Relaxed crystal structures

MoRu6Al5 (Immm), relaxed in r2SCAN:
{"group": "Immm", "cell": {"a": 4.25, "b": 5.998, "c": 12.715}, "sites": [["Mo", "2a", 0, 0, 0], ["Ru", "4h", 0, 0.2471, 0.5], ["Ru", "8l", 0, 0.2512, 0.1668], ["Al", "2d", 0.5, 0, 0.5], ["Al", "4i", 0, 0, 0.3323], ["Al", "4j", 0.5, 0, 0.1653]]}

MoRu3Si4 (R3), relaxed in r2SCAN:
{"group": "R3", "cell": {"a": 6.691, "c": 8.229}, "sites": [["Mo", "3a", 0, 0, 0.135], ["Ru", "9b", 0.3443, 0.4185, 0.292], ["Si", "3a", 0, 0, 0.8384], ["Si", "9b", 0.2934, 0.8914, 0.0581]]}

MoRu3Ge3Si (R3), relaxed in r2SCAN:
{"group": "R3", "cell": {"a": 6.879, "c": 8.329}, "sites": [["Mo", "3a", 0, 0, 0.133], ["Ru", "9b", 0.3443, 0.4189, 0.2963], ["Si", "3a", 0, 0, 0.8369], ["Ge", "9b", 0.292, 0.8961, 0.0588]]}

Ru4Ge3Si (R3), no spin, relaxed in r2SCAN:
{"group": "R3", "cell": {"a": 6.847, "c": 8.275}, "sites": [["Ru", "3a", 0, 0, 0.133], ["Ru", "9b", 0.339, 0.4212, 0.301], ["Si", "3a", 0, 0, 0.8426], ["Ge", "9b", 0.2823, 0.8926, 0.0621]]}

MoRe4Si3 (I4/mcm), relaxed in PBEsol:
{"group": "I4/mcm", "cell": {"a": 9.436, "c": 4.856}, "sites": [["Mo", "4b", 0, 0.5, 0.25], ["Re", "16k", 0.072, 0.2237, 0], ["Si", "4a", 0, 0, 0.25], ["Si", "8h", 0.1728, 0.6728, 0]]}

MoRe2B (Cmcm), relaxed in PBEsol:
{"group": "Cmcm", "cell": {"a": 2.975, "b": 9.222, "c": 7.233}, "sites": [["Mo", "4c", 0, 0.4293, 0.25], ["Re", "8f", 0, 0.138, 0.0563], ["B", "4c", 0, 0.7374, 0.25]]}

MoTc3Rh2Si6 (P3), relaxed in r2SCAN:
{"group": "P3", "cell": {"a": 6.732, "c": 8.238}, "sites": [["Mo", "1a", 0, 0, 0.137], ["Mo", "1c", "2/3", "1/3", 0.4802], ["Rh", "1b", "1/3", "2/3", 0.7926], ["Rh", "3d", 0.3576, 0.4247, 0.2926], ["Tc", "3d", -0.004, 0.7431, 0.6209], ["Tc", "3d", 0.6778, 0.086, 0.9599], ["Si", "1a", 0, 0, 0.8391], ["Si", "1c", "2/3", "1/3", 0.1789], ["Si", "1b", "1/3", "2/3", 0.5044], ["Si", "3d", 0.2927, 0.8977, 0.0571], ["Si", "3d", 0.9658, 0.2255, 0.3826], ["Si", "3d", 0.6216, 0.5648, 0.7317]]}

Zr4Mo3Re5 (P-6m2), relaxed in r2SCAN:
{"group": "P-6m2", "cell": {"a": 5.302, "c": 8.73}, "sites": [["Zr", "2h", "1/3", "2/3", 0.1958], ["Zr", "2i", "2/3", "1/3", 0.3131], ["Re", "2g", 0, 0, 0.2538], ["Mo", "3j", 0.8305, 0.1695, 0], ["Re", "3k", 0.1708, 0.8292, 0.5]]}

Zr4Mo3Re3Tc2 (P-6m2), relaxed in r2SCAN:
{"group": "P-6m2", "cell": {"a": 5.273, "c": 8.784}, "sites": [["Zr", "2h", "1/3", "2/3", 0.1955], ["Zr", "2i", "2/3", "1/3", 0.3142], ["Tc", "2g", 0, 0, 0.2529], ["Mo", "3j", 0.8304, 0.1696, 0], ["Re", "3k", 0.1702, 0.8298, 0.5]]}

Zr4Mo3Re2Tc3 (P-6m2), relaxed in r2SCAN:
{"group": "P-6m2", "cell": {"a": 5.295, "c": 8.691}, "sites": [["Zr", "2h", "1/3", "2/3", 0.1943], ["Zr", "2i", "2/3", "1/3", 0.312], ["Re", "2g", 0, 0, 0.258], ["Mo", "3j", 0.8313, 0.1687, 0], ["Tc", "3k", 0.172, 0.828, 0.5]]}

Zr4Mo4Re3Ru (P3m1), relaxed in r2SCAN:
{"group": "P3m1", "cell": {"a": 5.275, "c": 8.813}, "sites": [["Zr", "1b", "1/3", "2/3", 0.1955], ["Zr", "1b", "1/3", "2/3", 0.8052], ["Zr", "1c", "2/3", "1/3", 0.3086], ["Zr", "1c", "2/3", "1/3", 0.6776], ["Ru", "1a", 0, 0, 0.2478], ["Mo", "1a", 0, 0, 0.7423], ["Mo", "3d", 0.8299, 0.1701, -0.0043], ["Re", "3d", 0.1705, 0.8295, 0.4949]]}

Zr4Mo3Re3Tc2 (P-6m2), relaxed in PBEsol:
{"group": "P-6m2", "cell": {"a": 5.239, "c": 8.712}, "sites": [["Zr", "2h", "1/3", "2/3", 0.1953], ["Zr", "2i", "2/3", "1/3", 0.3142], ["Tc", "2g", 0, 0, 0.2522], ["Mo", "3j", 0.8302, 0.1698, 0], ["Re", "3k", 0.1702, 0.8298, 0.5]]}

Zr4Mo3Re3Tc2 (Amm2), relaxed in r2SCAN:
{"group": "Amm2", "cell": {"a": 8.637, "b": 5.345, "c": 9.176}, "sites": [["Zr", "4c", 0.1912, 0, 0.3333], ["Zr", "4c", 0.3138, 0, 0.6669], ["Mo", "4c", 0.2483, 0, 0.001], ["Mo", "2a", 0, 0, 0.8267], ["Tc", "4d", 0, 0.2574, 0.0844], ["Re", "2b", 0.5, 0, 0.1702], ["Re", "4e", 0.5, 0.2561, 0.9145]]}

Zr4Mo3Re3Tc2 (P4/mmm), relaxed in r2SCAN:
{"group": "P4/mmm", "cell": {"a": 3.219, "c": 19.591}, "sites": [["Re", "1a", 0, 0, 0], ["Zr", "2h", 0.5, 0.5, 0.0855], ["Tc", "2g", 0, 0, 0.1722], ["Zr", "2h", 0.5, 0.5, 0.2537], ["Re", "2g", 0, 0, 0.3449], ["Mo", "2h", 0.5, 0.5, 0.4198], ["Mo", "1b", 0, 0, 0.5]]}

Zr4Mo3Re3Tc2 (R-3m), relaxed in r2SCAN:
{"group": "R-3m", "cell": {"a": 5.278, "c": 26.283}, "sites": [["Zr", "6c", 0, 0, 0.0648], ["Zr", "6c", 0, 0, 0.4392], ["Tc", "6c", 0, 0, 0.2497], ["Mo", "9e", 0.5, 0, 0], ["Re", "9d", 0.5, 0, 0.5]]}

Zr4Mo3Re3Tc2 (Pm), relaxed in r2SCAN:
{"group": "Pm", "cell": {"a": 5.288, "b": 8.704, "c": 5.284, "beta": 119.58}, "sites": [["Zr", "2c", 0, 0.1905, 0], ["Zr", "2c", 0.335, 0.3098, 0.6668], ["Mo", "1a", 0.0065, 0, 0.5046], ["Mo", "1a", 0.4998, 0, 0.5034], ["Mo", "1b", 0.8389, 0.5, 0.1623], ["Re", "1a", 0.4974, 0, 0.9936], ["Re", "2c", 0.6655, 0.2534, 0.331], ["Tc", "1b", 0.3264, 0.5, 0.1609], ["Tc", "1b", 0.8406, 0.5, 0.6757]]}
